Relaxed surfaces of W2Ta3MoN4 (Amm2)

Miller indices refer to the conventional cell with roughly a = 4.3 Å, b = 4.3 Å, c = 12.7 Å. A slab's termination, or an adsorbate's site, needn't be the most stable one. Unless it was free, the lattice is the bulk crystal's, which may come from another functional.

A (001) slab (2 Mo, 8 N, 6 Ta and 4 W atoms), relaxed in r2SCAN with the first 8 atoms held:
20
Lattice="4.281 0 0 0 4.2795 0 0 0 25.7095" pbc="T T F"
Ta 2.14 0 11.536
Ta 0 2.14 11.561
N 0 0 11.895
N 2.14 2.14 11.917
N 2.14 0 13.793
N 0 2.14 13.804
Ta 0 0 14.143
Mo 2.14 2.14 14.177
N 0 0 7.442
N 2.14 2.14 7.448
Ta 2.14 0 7.787
Mo 0 2.14 7.795
W 0 0 9.635
W 2.14 2.14 9.633
W 2.14 0 16.002
W 0 2.14 16.005
Ta 0 0 17.874
Ta 2.14 2.14 17.92
N 2.14 0 18.282
N 0 2.14 18.285
